Relaxed surfaces of TaTiO3N (P21)

Miller indices refer to the conventional cell with roughly a = 4.9 Å, b = 5.0 Å, c = 5.1 Å, beta = 99.8°. A slab's termination, or an adsorbate's site, needn't be the most stable one. Unless it was free, the lattice is the bulk crystal's, which may come from another functional.

A (11-1) slab (8 N, 24 O, 8 Ta and 8 Ti atoms), relaxed in r2SCAN with the first 21 atoms held:
48
Lattice="6.4228 0 0 3.0688 6.2775 0 0 0 26.4002" pbc="T T F"
O 2.498 4.014 11.038
Ti 8.598 6.119 11.293
O 5.737 1.715 11.513
Ta 3.863 2.58 11.547
Ti 7.031 3.304 11.713
O 5.085 4.103 11.851
Ta 5.344 6.095 12.035
N 2.014 1.931 12.286
N 7.193 5.215 12.475
O 3.469 5.907 12.88
O 4.122 2.25 13.52
O 6.708 3.013 13.813
O 2.498 0.076 14.074
Ti 2.175 2.18 14.328
O 2.384 4.053 14.548
Ta 6.931 4.919 14.582
Ti 3.677 5.642 14.748
O 5.085 0.164 14.886
Ta 5.344 2.156 15.07
N 5.082 4.269 15.321
N 0.77 1.276 15.51
O 7.347 3.805 7.454
O 3.65 4.731 7.702
O 5.753 1.516 7.852
Ti 5.721 3.827 8.321
O 5.77 5.752 8.302
Ta 0.73 0.242 8.545
O 2.058 1.761 8.552
Ti 4.042 0.974 8.789
Ta 2.281 3.779 8.875
N 8.409 5.83 9.305
N 4.134 2.867 9.384
O 6.81 3.597 9.815
O 4.141 6.253 10.414
O 3.636 0.685 10.727
O 3.436 1.946 15.901
O 7.246 4.572 16.508
O 3.354 5.362 16.736
O 5.54 2.381 17.082
Ta 0.518 0.933 17.536
Ti 5.307 4.443 17.588
O 2.326 0.107 17.833
Ti 3.618 1.808 17.822
O 1.707 2.384 18.095
Ta 8.357 4.596 18.1
N 5.338 0.263 18.523
N 3.755 3.603 18.473
O 6.608 4.325 18.895

A (10-1) slab (6 N, 18 O, 6 Ta and 6 Ti atoms), relaxed in r2SCAN:
36
Lattice="4.9726 0 0 0 6.4228 0 0 0 26.2029" pbc="T T F"
O 2.116 4.211 7.351
O 1.236 0.641 8.084
Ti 2.281 2.5 8.261
N 3.587 0.964 8.44
Ta 2.487 5.599 8.662
O 3.355 3.704 9.289
O 0.847 2.693 9.385
Ta 0.073 0.811 9.752
N 1.093 5.389 10.031
O 3.674 5.808 10.405
Ti 4.681 3.971 10.601
O 4.175 2.013 11.104
O 1.687 1.048 11.25
Ti 2.218 5.576 11.878
O 1.244 3.685 11.971
N 3.636 4.127 12.301
Ta 2.658 2.244 12.421
O 3.302 0.372 13.026
O 0.815 5.766 13.177
Ta 0.171 3.894 13.782
N 1.15 2.011 13.902
O 3.73 2.453 14.231
Ti 4.704 0.562 14.325
O 4.173 5.09 14.952
O 1.688 4.125 15.099
Ti 2.194 2.167 15.601
O 1.187 0.33 15.798
N 3.579 0.749 16.172
Ta 2.56 5.326 16.45
O 3.333 3.444 16.818
O 0.869 2.433 16.914
Ta 0.001 0.538 17.541
N 1.101 5.174 17.763
Ti 4.767 3.638 17.942
O 3.722 5.497 18.119
O 4.603 1.926 18.852

A (100) slab (6 N, 18 O, 6 Ta and 6 Ti atoms), relaxed in r2SCAN:
36
Lattice="4.9726 0 0 0 5.0921 0 0 0 28.7999" pbc="T T F"
O 3.764 0.323 7.438
O 3.566 2.832 7.551
Ti 4.532 1.706 8.59
Ta 2.805 4.295 8.578
O 1.182 0.337 9.092
N 1.161 2.894 9.279
N 3.639 0.459 9.923
O 3.714 3.029 9.961
Ti 2.182 1.712 10.595
Ta 0.257 4.239 10.58
O 0.891 0.81 11.59
O 1.663 3.392 11.686
O 3.373 1.69 12.343
O 4.176 4.189 12.294
Ti 4.7 0.82 13.353
Ta 2.728 3.34 13.381
N 1.183 2.035 14.148
O 1.26 4.582 14.077
O 3.747 2.156 14.723
N 3.669 4.703 14.652
Ti 2.214 0.825 15.447
Ta 0.242 3.398 15.419
O 1.689 2.548 16.506
O 0.887 5.048 16.457
O 4.15 3.346 17.114
O 3.378 0.836 17.21
Ta 2.743 2.498 18.22
Ti 4.669 5.026 18.205
O 1.227 3.709 18.839
N 1.152 1.187 18.877
N 3.647 3.843 19.521
O 3.668 1.308 19.708
Ta 0.319 2.442 20.222
Ti 2.046 5.032 20.21
O 1.079 3.906 21.249
O 1.278 1.322 21.362

A (10-2) slab (10 N, 30 O, 10 Ta and 10 Ti atoms), relaxed in r2SCAN:
60
Lattice="4.9726 0 0 0 10.2357 0 0 0 26.8624" pbc="T T F"
N 3.315 9.586 7.282
O 0.434 1.721 7.441
O 3.921 4.458 7.358
O 1.954 6.697 7.461
Ta 4.489 0.319 8.385
Ti 4.909 3.285 8.353
Ta 2.358 8.348 8.351
Ti 2.858 5.419 8.484
O 1.578 4.007 9.09
N 0.73 9.157 9.118
O 3.763 2.002 9.19
O 3.614 7.123 9.226
N 3.962 4.418 9.915
O 3.333 9.534 9.906
O 1.03 6.579 10.13
O 1.557 1.439 10.245
Ti 4.677 8.189 10.607
Ta 2.702 3.028 10.719
Ta 0.24 5.298 11.207
Ti 2.244 0.179 11.355
O 3.507 1.598 11.788
O 4.017 6.681 11.751
O 1.246 8.684 11.932
N 1.23 3.619 11.961
O 3.733 3.973 12.423
N 3.714 9.071 12.364
O 1.002 0.828 12.69
O 1.572 5.988 12.664
Ti 4.757 2.45 13.223
Ta 2.664 7.563 13.224
Ti 2.271 4.434 13.639
Ta 0.177 9.556 13.638
O 4.058 0.896 14.199
O 3.488 6.056 14.173
O 1.246 2.911 14.439
N 1.228 8.049 14.499
N 3.716 3.265 14.901
O 3.732 8.436 14.931
O 1.531 0.203 15.111
O 1.021 5.286 15.075
Ti 4.73 6.705 15.507
Ta 2.726 1.586 15.655
Ta 0.215 3.855 16.144
Ti 2.191 8.93 16.256
O 4.043 5.445 16.617
O 3.516 0.305 16.733
N 1.476 2.466 16.948
O 0.846 7.585 16.956
O 1.127 9.997 17.636
O 1.277 4.882 17.672
N 3.217 7.963 17.744
O 4.064 2.877 17.772
Ti 0.372 1.465 18.378
Ti 2.423 3.599 18.51
Ta 2.003 6.564 18.478
Ta 4.845 8.772 18.511
O 4.44 0.187 19.401
O 2.92 5.163 19.422
O 1.434 2.426 19.505
N 0.829 7.534 19.58
